Relaxed point defects in Hf7SiO16 (P1)

Each is one defect in a periodic cell, named by the atoms that it adds and removes. Nearby atoms may have rearranged, and its site needn't be the most stable one. Unless it was free, the lattice is the bulk crystal's, which may come from another functional.

One interstitial O atom (Hf28O65Si4, charge -1, atomic moments summing to 0.9 μB), loosely relaxed in r2SCAN:
97
Lattice="-6.8453 7.3323 0.0054 -0.9916 -0.922 -10.0242 -7.7716 -7.3639 0.0145" pbc="T T T"
Hf -8.322 -0.993 -10.007
O -2.971 -0.669 -9.266
O -12.319 -2.056 -9.156
O -6.283 2.985 -9.195
O -8.89 -6.085 -9.112
O -6.772 -4.362 -9.1
O -5.074 -2.037 -9.15
O -10.225 -0.646 -9.143
O -8.442 1.329 -9.141
O -4.945 0.727 -8.822
O -8.342 4.522 -8.759
O -8.843 -2.791 -8.726
O -12.3 0.658 -8.749
O -10.96 -4.491 -8.634
O -14.525 -0.881 -8.362
O -10.649 2.812 -8.445
O -7.233 -0.832 -8.321
Hf -10.709 -2.378 -7.85
Hf -3.398 -2.428 -7.943
Hf -6.77 1.161 -7.863
Hf -7.247 -6.227 -7.782
Hf -2.874 0.958 -7.795
Hf -6.284 4.593 -7.778
Hf -6.764 -2.721 -7.678
Hf -10.192 0.965 -7.74
O -6.92 2.861 -6.759
O -7.438 -4.48 -6.714
O -12.356 -3.067 -6.676
O -3.451 -0.756 -6.744
O -9.021 -6.598 -6.583
O -5.082 -2.991 -6.599
O -10.74 -0.737 -6.635
O -8.55 0.867 -6.579
O -10.123 -3.469 -6.151
O -9.666 3.903 -6.188
O -13.39 0.176 -6.089
O -6.08 0.218 -6.136
O -3.824 1.768 -6.05
O -7.278 5.241 -6.124
O -7.777 -2.072 -6.024
O -11.165 1.788 -5.964
Si -11.611 -4.034 -5.361
Si -4.319 -3.961 -5.32
Hf -7.985 3.476 -5.157
Hf -8.275 -7.769 -5.07
Hf -8.459 -3.882 -5.07
Hf -7.823 -0.301 -5.093
Hf -4.426 -0.13 -5.041
Hf -11.724 -0.028 -4.967
O -5.251 3.44 -4.399
O -5.798 -3.955 -4.328
O -11.524 -1.854 -4.078
O -4.254 -1.911 -4.078
O -8.169 -5.641 -4.019
O -10.405 -4.267 -3.964
O -2.257 -0.275 -4.049
O -9.522 -0.195 -3.976
O -7.644 1.77 -4.032
O -9.954 3.131 -4.009
O -13.585 -0.486 -3.661
O -6.318 -0.511 -3.69
O -7.666 4.916 -3.701
O -8.196 -2.534 -3.552
O -4.304 1.107 -3.453
O -11.575 1.136 -3.313
Hf -5.538 4.907 -2.992
Hf -6.067 -2.453 -2.938
Hf -2.298 1.356 -2.816
Hf -2.706 -2.084 -2.654
Hf -10.032 -1.932 -2.68
Hf -9.559 1.502 -2.683
Hf -6.578 -5.903 -2.604
Hf -6.088 1.411 -2.614
O -8.635 3.364 -1.854
O -4.456 -2.784 -1.768
O -6.03 3.208 -1.767
O -6.693 -4.135 -1.712
O -11.765 -2.561 -1.701
O -7.849 0.893 -1.659
O -8.376 -6.364 -1.629
O -3.036 -0.363 -1.579
O -10.228 -0.38 -1.428
O -9.451 -3.235 -1.167
O -6.617 5.664 -1.246
O -7.026 -1.7 -1.134
O -3.216 1.905 -1.047
O -10.547 1.897 -0.915
O -12.705 0.514 -0.801
O -5.384 0.548 -0.795
O -9.165 4.837 -0.556
Hf -7.277 3.966 -0.3
Si -3.739 0.386 -0.155
Hf -3.514 3.636 -0.153
Hf -7.768 -3.374 -0.14
Si -11.081 0.379 -0.102
Hf -4.031 -3.688 -0.024
Hf -6.88 7.263 -0.018

One interstitial Hf atom (Hf29O64Si4, charge +4), loosely relaxed in r2SCAN:
97
Lattice="-6.8453 7.3323 0.0054 -0.9916 -0.922 -10.0242 -7.7716 -7.3639 0.0145" pbc="T T T"
Si -4.045 -0.249 -9.837
O -6.514 -3.67 -9.327
O -12.326 -2.298 -9.293
O -10.613 -0.565 -9.21
O -8.487 1.172 -9.185
O -6.338 2.892 -9.198
O -8.647 -5.874 -8.992
O -2.621 -0.401 -9.029
O -4.698 -1.727 -8.95
O -9.021 -2.604 -8.819
O -7.097 -0.987 -8.705
O -4.763 0.836 -8.699
O -10.297 2.967 -8.694
O -8.293 4.629 -8.716
O -10.88 -4.438 -8.559
O -12.241 1.3 -8.524
O -14.328 -0.862 -8.314
Hf -6.751 1.069 -7.932
Hf -10.776 -2.39 -7.814
Hf -6.295 4.544 -7.756
Hf -7.163 -6.272 -7.652
Hf -3.189 -2.346 -7.649
Hf -10.286 1.084 -7.637
Hf -6.644 -2.608 -7.498
Hf -2.785 1.201 -7.516
O -7.331 -4.398 -6.846
O -6.91 2.769 -6.793
O -10.806 -0.702 -6.685
O -8.507 0.71 -6.734
O -12.436 -3.052 -6.598
O -4.937 -3.017 -6.561
O -3.268 -0.652 -6.551
O -8.961 -6.321 -6.32
O -6.078 -0.04 -6.291
O -10.185 -3.52 -6.114
O -7.321 5.246 -6.125
O -7.88 -2.127 -6.023
O -13.43 0.129 -5.966
O -9.579 3.799 -6.042
O -11.074 1.784 -5.853
O -3.935 1.831 -5.888
Hf -8.483 -4.054 -5.212
Si -11.721 -3.908 -5.203
Si -4.286 -3.949 -5.193
Hf -7.872 -0.332 -5.158
Hf -7.823 3.424 -5.143
Hf -0.54 -0.436 -4.979
Hf -11.76 -0.2 -4.953
Hf -4.49 -0.091 -5
O -5.816 -4.073 -4.314
O -11.674 -2.151 -4.253
O -5.509 3.294 -4.289
O -4.322 -2.026 -4.223
O -7.829 1.632 -4.161
O -9.631 -0.408 -4.081
O -8.218 -5.668 -3.925
O -10.462 -4.262 -3.854
O -2.298 -0.328 -3.872
O -9.992 3.192 -3.76
O -6.354 -0.528 -3.749
O -7.744 4.862 -3.664
O -8.199 -2.726 -3.604
O -13.65 -0.556 -3.575
O -11.646 0.998 -3.347
O -4.327 1.043 -3.32
Hf -6.2 -2.528 -3.068
Hf -9.677 1.311 -2.854
Hf -10.066 -2.22 -2.824
Hf -2.766 -2.161 -2.842
Hf -5.683 4.874 -2.849
Hf -2.314 1.387 -2.745
Hf -6.212 1.544 -2.736
Hf -6.612 -5.867 -2.607
O -11.797 -2.723 -1.753
O -8.037 1.048 -1.755
O -6.402 3.254 -1.765
O -6.628 -4.092 -1.663
O -4.542 -2.541 -1.736
O -8.338 -6.365 -1.55
O -10.149 -0.58 -1.586
O -6.964 -1.526 -1.152
O -3.083 -0.368 -1.225
O -9.074 4.031 -1.219
O -9.39 -3.187 -1.137
O -6.682 5.65 -1.141
O -5.681 0.772 -0.951
O -10.606 1.737 -0.998
O -3.003 1.982 -0.899
O -12.616 0.383 -0.813
Hf -5.041 -1.011 -0.492
Si -11.001 0.098 -0.338
Hf -7.726 -3.271 -0.078
Hf -10.752 3.474 -0.072
Hf -7.386 3.986 -0.109
Hf -11.244 -3.604 -0.033
Hf -14.467 -0.076 0.017
Hf -7.708 0.15 -0.014

One interstitial Hf atom (Hf29O64Si4, charge +3, atomic moments summing to 0.7 μB), loosely relaxed in r2SCAN:
97
Lattice="-6.8453 7.3323 0.0054 -0.9916 -0.922 -10.0242 -7.7716 -7.3639 0.0145" pbc="T T T"
Si -4.069 -0.296 -9.858
O -6.542 -3.708 -9.342
O -12.323 -2.298 -9.29
O -10.603 -0.573 -9.197
O -8.488 1.182 -9.181
O -6.322 2.888 -9.186
O -2.631 -0.42 -9.051
O -8.659 -5.899 -8.994
O -4.689 -1.764 -9.003
O -9.013 -2.608 -8.804
O -7.095 -0.981 -8.697
O -4.765 0.813 -8.713
O -10.282 2.968 -8.658
O -8.283 4.632 -8.715
O -10.876 -4.446 -8.563
O -12.238 1.283 -8.505
O -14.323 -0.866 -8.311
Hf -6.748 1.067 -7.926
Hf -10.773 -2.386 -7.812
Hf -3.2 -2.353 -7.668
Hf -6.295 4.541 -7.748
Hf -7.172 -6.274 -7.645
Hf -10.288 1.091 -7.614
Hf -6.648 -2.622 -7.538
Hf -2.79 1.174 -7.53
O -7.344 -4.403 -6.839
O -6.932 2.778 -6.787
O -10.81 -0.701 -6.672
O -8.509 0.715 -6.735
O -12.429 -3.057 -6.603
O -4.95 -3.012 -6.574
O -3.304 -0.657 -6.572
O -8.966 -6.375 -6.345
O -6.076 -0.013 -6.297
O -10.174 -3.51 -6.111
O -7.876 -2.114 -6.062
O -7.309 5.249 -6.114
O -13.426 0.134 -5.961
O -9.587 3.828 -6.034
O -3.922 1.834 -5.895
O -11.073 1.804 -5.839
Hf -8.463 -4.004 -5.188
Si -11.713 -3.906 -5.207
Si -4.299 -3.916 -5.173
Hf -7.886 -0.34 -5.164
Hf -7.843 3.436 -5.121
Hf -0.536 -0.44 -4.967
Hf -4.494 -0.086 -4.995
Hf -11.759 -0.182 -4.937
O -5.815 -4.045 -4.293
O -11.668 -2.138 -4.25
O -5.501 3.309 -4.3
O -4.314 -2.026 -4.222
O -7.837 1.644 -4.153
O -9.644 -0.38 -4.083
O -8.217 -5.658 -3.945
O -10.451 -4.25 -3.856
O -2.312 -0.317 -3.898
O -6.363 -0.476 -3.81
O -9.968 3.201 -3.76
O -7.752 4.89 -3.651
O -8.214 -2.664 -3.622
O -13.635 -0.546 -3.571
O -11.643 1.022 -3.336
O -4.319 1.072 -3.328
Hf -6.168 -2.451 -3.006
Hf -5.679 4.875 -2.854
Hf -10.067 -2.209 -2.824
Hf -2.785 -2.142 -2.801
Hf -9.671 1.33 -2.85
Hf -2.31 1.386 -2.76
Hf -6.203 1.516 -2.719
Hf -6.613 -5.822 -2.622
O -11.8 -2.74 -1.752
O -6.399 3.252 -1.775
O -6.697 -4.086 -1.657
O -4.506 -2.752 -1.705
O -8.034 1.025 -1.749
O -8.335 -6.377 -1.57
O -10.164 -0.583 -1.586
O -3.073 -0.4 -1.275
O -7.021 -1.542 -1.155
O -9.029 4.038 -1.196
O -9.41 -3.205 -1.142
O -6.642 5.653 -1.131
O -10.578 1.732 -0.983
O -5.682 0.785 -0.922
O -3.014 1.949 -0.908
O -12.609 0.41 -0.803
Hf -5.074 -1.074 -0.569
Si -10.995 0.105 -0.333
Hf -7.75 -3.287 -0.071
Hf -7.359 3.986 -0.105
Hf -11.24 -3.629 -0.038
Hf -14.457 -0.068 0.013
Hf -7.69 0.156 0.008
Hf -10.73 3.471 -0.05

One interstitial Si atom (Hf28O64Si5, charge +4), loosely relaxed in r2SCAN:
97
Lattice="-6.8453 7.3323 0.0054 -0.9916 -0.922 -10.0242 -7.7716 -7.3639 0.0145" pbc="T T T"
Hf -8.865 -0.824 -9.981
O -6.619 -3.599 -9.325
O -4.826 -1.912 -9.294
O -12.381 -2.261 -9.248
O -2.831 -0.477 -9.165
O -8.467 1.114 -9.203
O -6.38 2.916 -9.162
O -10.693 -0.526 -9.108
O -8.77 -5.882 -8.987
O -4.917 0.767 -8.851
O -9.157 -2.666 -8.843
O -7.15 -1.117 -8.84
O -10.319 2.936 -8.736
O -8.357 4.604 -8.737
O -11.041 -4.486 -8.529
O -12.331 1.386 -8.529
O -14.447 -0.859 -8.364
Hf -6.772 1.103 -7.913
Hf -10.86 -2.417 -7.767
Hf -3.317 -2.352 -7.818
Hf -6.347 4.551 -7.753
Hf -2.843 1.083 -7.654
Hf -7.246 -6.292 -7.644
Hf -10.357 1.087 -7.614
Hf -6.742 -2.612 -7.429
O -7.426 -4.394 -6.815
O -6.954 2.77 -6.758
O -3.383 -0.709 -6.668
O -8.551 0.743 -6.713
O -12.486 -3.063 -6.561
O -5.011 -2.991 -6.559
O -10.798 -0.712 -6.632
O -9.011 -6.47 -6.416
O -6.104 -0.094 -6.336
O -10.218 -3.527 -6.11
O -9.639 3.842 -6.135
O -7.333 5.223 -6.101
O -7.961 -2.081 -5.978
O -13.388 0.108 -6.013
O -11.138 1.797 -5.869
O -3.94 1.784 -5.927
Si -11.714 -3.968 -5.221
Si -4.263 -3.947 -5.204
Hf -8.521 -3.97 -5.128
Hf -7.851 -0.262 -5.136
Hf -7.943 3.458 -5.118
Hf -8.258 -7.804 -4.999
Hf -4.447 -0.113 -5.037
Hf -11.741 -0.178 -4.912
O -5.739 -4.024 -4.23
O -11.62 -2.099 -4.196
O -5.404 3.274 -4.219
O -4.252 -1.998 -4.095
O -7.701 1.671 -4.094
O -8.128 -5.647 -3.986
O -9.56 -0.356 -3.994
O -2.258 -0.281 -4.032
O -10.39 -4.235 -3.864
O -9.905 3.118 -3.876
O -6.297 -0.498 -3.761
O -13.587 -0.519 -3.575
O -7.714 4.878 -3.625
O -8.126 -2.684 -3.514
O -4.234 1.03 -3.377
O -11.538 1.012 -3.296
Hf -6.083 -2.437 -2.985
Hf -5.637 4.883 -2.853
Hf -10.038 -2.167 -2.772
Hf -9.575 1.368 -2.776
Hf -2.189 1.375 -2.788
Hf -2.697 -1.949 -2.705
Hf -6.051 1.503 -2.712
Hf -6.513 -5.789 -2.622
O -11.77 -2.599 -1.703
O -7.837 1.011 -1.703
O -6.217 3.182 -1.672
O -8.22 -6.173 -1.558
O -6.452 -4.032 -1.592
O -4.539 -2.207 -1.49
O -2.588 -0.35 -1.456
O -9.99 -0.548 -1.434
O -9.082 3.957 -1.275
O -6.709 5.626 -1.163
O -9.39 -3.217 -1.127
O -6.867 -1.452 -1.05
O -10.568 1.76 -0.954
O -3.084 1.988 -1.047
O -5.017 0.345 -0.921
O -12.621 0.389 -0.826
Si -11.042 0.1 -0.295
Si -5.332 -1.182 -0.244
Hf -7.737 -3.311 -0.091
Si -3.377 0.557 -0.128
Hf -10.8 3.542 -0.089
Hf -3.534 3.689 -0.068
Hf -7.388 3.958 -0.128
Hf -14.591 -0.066 -0.032

One interstitial Si atom (Hf28O64Si5, charge +5, atomic moments summing to 0.9 μB), loosely relaxed in r2SCAN:
97
Lattice="-6.8453 7.3323 0.0054 -0.9916 -0.922 -10.0242 -7.7716 -7.3639 0.0145" pbc="T T T"
O -6.613 -3.608 -9.34
O -4.824 -1.909 -9.306
O -12.368 -2.284 -9.241
O -8.468 1.103 -9.227
O -6.378 2.913 -9.16
O -10.7 -0.538 -9.1
O -2.816 -0.479 -9.147
O -8.764 -5.893 -8.978
O -7.12 -1.11 -8.958
O -4.917 0.76 -8.85
O -9.114 -2.654 -8.815
O -10.311 2.937 -8.74
O -8.348 4.61 -8.727
O -11.021 -4.489 -8.512
O -12.324 1.385 -8.531
O -14.42 -0.862 -8.353
Hf -6.782 1.122 -7.919
Hf -10.843 -2.427 -7.754
Hf -3.319 -2.359 -7.826
Hf -6.334 4.549 -7.744
Hf -7.233 -6.294 -7.637
Hf -10.365 1.08 -7.615
Hf -2.825 1.085 -7.636
Hf -6.749 -2.605 -7.453
O -7.413 -4.387 -6.825
O -6.963 2.774 -6.755
O -3.388 -0.71 -6.664
O -8.547 0.729 -6.741
O -5.028 -2.989 -6.569
O -10.797 -0.719 -6.624
O -12.479 -3.076 -6.542
O -9.004 -6.455 -6.399
O -6.113 -0.113 -6.366
O -10.212 -3.537 -6.089
O -9.659 3.85 -6.14
O -7.336 5.233 -6.103
O -7.965 -2.088 -5.997
O -13.393 0.11 -6
O -11.136 1.794 -5.866
O -3.94 1.774 -5.866
Si -11.703 -3.953 -5.186
Si -4.284 -3.945 -5.21
Hf -7.873 -0.275 -5.154
Hf -8.507 -3.984 -5.135
Hf -4.474 -0.133 -5.065
Hf -7.968 3.484 -5.137
Hf -8.262 -7.801 -4.983
Hf -11.744 -0.191 -4.911
O -5.757 -4.021 -4.239
O -11.628 -2.132 -4.203
O -5.408 3.244 -4.189
O -4.266 -1.984 -4.102
O -7.744 1.684 -4.134
O -8.122 -5.648 -3.967
O -9.571 -0.362 -3.994
O -2.27 -0.263 -4.013
O -9.927 3.148 -3.867
O -10.397 -4.257 -3.839
O -6.31 -0.478 -3.783
O -13.584 -0.521 -3.565
O -7.719 4.89 -3.63
O -8.132 -2.681 -3.528
O -11.541 1.009 -3.3
O -4.263 1.031 -3.313
Hf -6.102 -2.431 -2.996
Hf -10.034 -2.175 -2.767
Hf -9.599 1.381 -2.793
Hf -2.145 1.378 -2.754
Hf -6.134 1.573 -2.782
Hf -5.641 4.893 -2.831
Hf -2.702 -1.954 -2.715
Hf -6.504 -5.791 -2.613
O -11.767 -2.599 -1.698
O -7.844 1.029 -1.736
O -6.242 3.194 -1.67
O -6.455 -4.029 -1.593
O -8.207 -6.179 -1.539
O -4.542 -2.202 -1.503
O -9.959 -0.556 -1.418
O -2.599 -0.346 -1.447
O -9.086 3.962 -1.279
O -6.709 5.631 -1.155
O -9.379 -3.208 -1.114
O -6.863 -1.45 -1.073
O -4.994 0.356 -0.953
O -10.559 1.749 -0.955
O -3.055 1.992 -1.022
O -12.607 0.375 -0.822
Si -5.328 -1.214 -0.267
Si -11.032 0.085 -0.288
Hf -7.727 -3.316 -0.078
Si -3.324 0.564 -0.096
Hf -10.794 3.532 -0.095
Hf -3.523 3.699 -0.058
Hf -7.399 3.964 -0.119
Hf -14.566 -0.069 -0.013
Hf -7.906 0.099 -0.002

O in place of one Hf atom (Hf27O65Si4, charge +2), loosely relaxed in r2SCAN:
96
Lattice="-6.8453 7.3323 0.0054 -0.9916 -0.922 -10.0242 -7.7716 -7.3639 0.0145" pbc="T T T"
O -6.84 -4.628 -9.303
O -10.195 -0.615 -9.267
O -12.306 -2.085 -9.235
O -3.047 -0.608 -9.208
O -8.97 -6.079 -9.093
O -8.317 1.245 -9.137
O -6.297 3.088 -9.128
O -5.281 -1.53 -9.011
O -8.887 -2.698 -8.863
O -12.193 0.656 -8.813
O -4.871 0.978 -8.823
O -10.916 -4.392 -8.653
O -8.469 4.611 -8.695
O -10.57 2.906 -8.604
O -6.616 -1.05 -8.515
O -14.544 -0.829 -8.325
Hf -7.185 -6.19 -7.982
Hf -10.685 -2.363 -7.948
Hf -3.461 -2.327 -7.817
Hf -10.158 0.937 -7.839
Hf -2.895 1.1 -7.776
Hf -6.688 1.217 -7.825
Hf -6.346 4.643 -7.691
O -6.433 -3.16 -7.024
O -10.762 -0.731 -6.75
O -8.441 0.515 -6.795
O -7.011 -4.424 -6.675
O -3.267 -0.654 -6.652
O -7.054 2.869 -6.735
O -12.437 -3.003 -6.641
O -8.944 -6.065 -6.483
O -5.049 -3.11 -6.54
O -10.149 -3.38 -6.182
O -5.988 0.189 -6.151
O -13.412 0.269 -6.17
O -9.743 3.955 -6.093
O -11.021 1.698 -5.975
O -3.86 1.888 -6.01
O -7.334 5.297 -6.009
Hf -8.578 -4.192 -5.301
Si -11.694 -3.867 -5.28
Si -11.086 3.187 -5.183
Hf -8.291 -7.589 -5.148
O -7.709 -2.289 -5.061
Hf -11.783 -0.153 -5.103
Hf -7.704 -0.162 -5.075
Hf -8.022 3.52 -5.065
Hf -4.352 -0.046 -4.976
O -11.637 -2.065 -4.283
O -5.422 3.356 -4.309
O -5.621 -4.092 -4.209
O -4.205 -1.881 -4.052
O -7.713 1.666 -4.105
O -8.162 -5.651 -3.986
O -10.411 -4.23 -3.962
O -9.461 -0.424 -4.012
O -2.214 -0.215 -4.004
O -9.874 3.001 -3.923
O -8.133 -2.735 -3.677
O -13.676 -0.524 -3.738
O -6.243 -0.456 -3.647
O -7.784 4.786 -3.518
O -11.561 0.906 -3.412
O -4.242 1.138 -3.374
Hf -5.976 -2.451 -2.952
Hf -5.711 4.919 -2.95
Hf -10.147 -2.06 -2.778
Hf -9.56 1.239 -2.765
Hf -2.246 1.444 -2.768
Hf -6.503 -5.887 -2.613
Hf -2.742 -1.934 -2.609
Hf -6.065 1.505 -2.625
O -6.676 -4.101 -1.806
O -11.852 -2.559 -1.765
O -7.844 0.947 -1.659
O -6.241 3.269 -1.715
O -8.327 -6.297 -1.621
O -4.478 -2.582 -1.643
O -10.242 -0.474 -1.523
O -2.953 -0.32 -1.434
O -9.435 -3.237 -1.286
O -7.032 -1.664 -1.246
O -6.699 5.713 -1.159
O -10.542 1.828 -1.073
O -9.014 4.084 -1.124
O -3.199 2.042 -1.045
O -12.694 0.529 -0.797
O -5.345 0.697 -0.844
Hf -7.714 -3.321 -0.164
Si -11.033 0.326 -0.181
Si -3.712 0.63 -0.172
Hf -4.031 -3.814 -0.12
Hf -11.287 -3.566 -0.108
Hf -7.3 4.011 -0.135
Hf -7.207 -0.11 -0.014
Hf -0.089 0.009 -0.005

O in place of one Hf atom (Hf27O65Si4, charge +4, atomic moments summing to 1.7 μB), loosely relaxed in r2SCAN:
96
Lattice="-6.8453 7.3323 0.0054 -0.9916 -0.922 -10.0242 -7.7716 -7.3639 0.0145" pbc="T T T"
O -6.832 -4.613 -9.278
O -10.193 -0.606 -9.268
O -12.3 -2.085 -9.234
O -3.081 -0.631 -9.211
O -8.978 -6.091 -9.093
O -8.296 1.251 -9.135
O -6.28 3.103 -9.104
O -5.258 -1.601 -8.994
O -8.84 -2.663 -8.845
O -12.189 0.654 -8.809
O -4.905 0.935 -8.817
O -8.436 4.6 -8.68
O -10.9 -4.384 -8.65
O -6.462 -1.344 -8.471
O -10.636 2.94 -8.509
O -14.55 -0.825 -8.334
Hf -7.193 -6.223 -7.986
Hf -10.673 -2.356 -7.941
Hf -3.343 -2.362 -7.792
Hf -10.168 0.934 -7.822
Hf -2.911 1.117 -7.755
Hf -6.696 1.316 -7.787
Hf -6.329 4.675 -7.688
O -6.416 -3.301 -7.141
O -8.425 0.531 -6.815
O -10.754 -0.725 -6.744
O -3.281 -0.665 -6.655
O -7.059 2.911 -6.712
O -6.967 -4.469 -6.627
O -5.22 -3.095 -6.635
O -12.44 -2.984 -6.644
O -8.945 -6.055 -6.475
O -10.163 -3.383 -6.188
O -5.998 0.139 -6.216
O -13.404 0.254 -6.177
O -3.88 1.9 -6.003
O -9.815 3.954 -6.003
O -7.373 5.311 -6.018
O -10.973 1.676 -5.918
Hf -8.627 -4.202 -5.286
Si -11.717 -3.826 -5.276
Hf -8.282 -7.583 -5.125
O -7.742 -2.287 -5.127
Hf -11.784 -0.171 -5.084
Hf -7.717 -0.165 -5.09
Hf -4.356 -0.044 -4.974
Si -10.979 3.085 -5.033
Hf -7.989 3.55 -5.012
O -11.637 -2.103 -4.303
O -5.46 3.363 -4.318
O -5.56 -4.037 -4.233
O -7.699 1.663 -4.114
O -8.147 -5.651 -3.98
O -10.39 -4.219 -3.951
O -4.189 -1.847 -4.011
O -9.468 -0.441 -4.02
O -2.222 -0.198 -4.01
O -9.813 3.015 -3.806
O -8.079 -2.741 -3.739
O -13.647 -0.521 -3.737
O -6.238 -0.445 -3.676
O -7.769 4.821 -3.49
O -11.56 0.939 -3.417
O -4.242 1.159 -3.37
Hf -5.955 -2.428 -2.935
Hf -5.695 4.933 -2.946
Hf -10.122 -2.076 -2.78
Hf -2.234 1.45 -2.772
Hf -9.561 1.199 -2.744
Hf -6.503 -5.893 -2.588
Hf -2.735 -1.922 -2.578
Hf -6.059 1.508 -2.64
O -6.668 -4.089 -1.808
O -11.832 -2.547 -1.771
O -7.84 0.951 -1.662
O -6.214 3.265 -1.721
O -8.329 -6.296 -1.618
O -4.475 -2.566 -1.604
O -10.236 -0.479 -1.52
O -2.965 -0.288 -1.439
O -9.419 -3.214 -1.27
O -7.045 -1.644 -1.255
O -6.67 5.72 -1.152
O -10.531 1.822 -1.062
O -3.187 2.082 -1.05
O -9.011 4.122 -1.045
O -12.695 0.537 -0.785
O -5.35 0.695 -0.781
Hf -7.701 -3.312 -0.155
Si -11.032 0.326 -0.176
Si -3.684 0.688 -0.201
Hf -7.252 4.007 -0.164
Hf -11.272 -3.529 -0.104
Hf -7.252 -0.073 -0.054
Hf -10.864 3.508 -0.099
Hf -0.095 0.02 -0.014

O in place of one Hf atom (Hf27O65Si4, charge -2), loosely relaxed in r2SCAN:
96
Lattice="-6.8453 7.3323 0.0054 -0.9916 -0.922 -10.0242 -7.7716 -7.3639 0.0145" pbc="T T T"
Hf -8.337 -0.907 -9.946
Hf -7.877 6.37 -9.901
O -2.973 -0.633 -9.258
O -8.888 -6.091 -9.169
O -4.955 -2.141 -9.206
O -10.295 -0.64 -9.184
O -6.776 -4.334 -9.131
O -12.329 -1.987 -9.143
O -8.461 1.115 -9.015
O -6.114 2.994 -8.997
O -10.961 -4.476 -8.784
O -4.976 0.645 -8.83
O -12.242 0.785 -8.788
O -8.875 -2.761 -8.721
O -10.56 2.89 -8.477
O -8.291 4.783 -8.535
O -7.139 -0.887 -8.332
O -14.426 -0.789 -8.295
Hf -7.224 -6.143 -7.858
Hf -10.75 -2.378 -7.873
Hf -3.328 -2.415 -7.87
Hf -2.94 1.036 -7.859
Hf -6.793 1.219 -7.898
Hf -10.117 1.006 -7.761
Hf -6.727 -2.74 -7.685
Hf -6.314 4.603 -7.731
O -7.407 -4.464 -6.705
O -10.717 -0.711 -6.668
O -3.432 -0.706 -6.734
O -6.939 2.882 -6.713
O -9.043 -6.488 -6.637
O -12.35 -3.04 -6.647
O -5.075 -2.984 -6.566
O -8.544 0.903 -6.492
O -10.119 -3.486 -6.176
O -6.09 0.228 -6.136
O -13.357 0.3 -6.109
O -3.86 1.792 -6.075
O -9.652 3.945 -6.057
O -7.766 -2.078 -6.036
O -11.107 1.84 -5.889
O -7.207 5.266 -5.936
Si -11.613 -4.01 -5.354
Hf -8.237 -7.619 -5.166
Si -4.319 -3.895 -5.233
Hf -8.468 -3.875 -5.087
Hf -7.784 -0.321 -5.092
Hf -4.45 -0.107 -5.087
Hf -7.952 3.427 -5.096
Hf -11.716 -0.026 -5.01
O -5.287 3.394 -4.406
O -5.789 -3.971 -4.246
O -4.273 -1.969 -4.192
O -11.541 -1.912 -4.155
O -8.169 -5.626 -4.003
O -10.422 -4.292 -3.974
O -2.18 -0.34 -4.044
O -9.523 -0.222 -3.989
O -7.641 1.724 -3.972
O -9.917 3.148 -3.834
O -13.632 -0.523 -3.659
O -6.298 -0.528 -3.662
O -8.209 -2.52 -3.583
O -7.675 4.645 -3.479
O -4.247 1.033 -3.445
O -11.574 1.062 -3.311
Hf -5.572 4.833 -2.999
Hf -6.102 -2.453 -2.865
Hf -2.728 -2.029 -2.801
Hf -2.258 1.326 -2.789
Hf -10.067 -1.907 -2.716
Hf -9.532 1.407 -2.713
Hf -6.561 -5.92 -2.56
Hf -6.013 1.444 -2.539
O -6.758 -4.129 -1.691
O -4.433 -2.69 -1.735
O -11.825 -2.253 -1.675
O -5.456 3.133 -1.736
O -8.326 -6.478 -1.631
O -2.953 -0.444 -1.557
O -7.823 1.107 -1.577
O -10.144 -0.332 -1.452
O -9.549 -3.28 -1.289
O -6.913 5.546 -1.18
O -7.159 -1.662 -1.15
O -8.934 4.263 -1.094
O -3.135 1.832 -1.024
O -10.501 1.959 -0.978
O -12.671 0.508 -0.778
O -5.341 0.46 -0.815
O -7.526 4.31 -0.69
Hf -3.741 3.632 -0.363
Hf -7.909 -3.328 -0.151
Si -3.696 0.34 -0.144
Si -11.009 0.414 -0.088
Hf -3.968 -3.648 -0.007
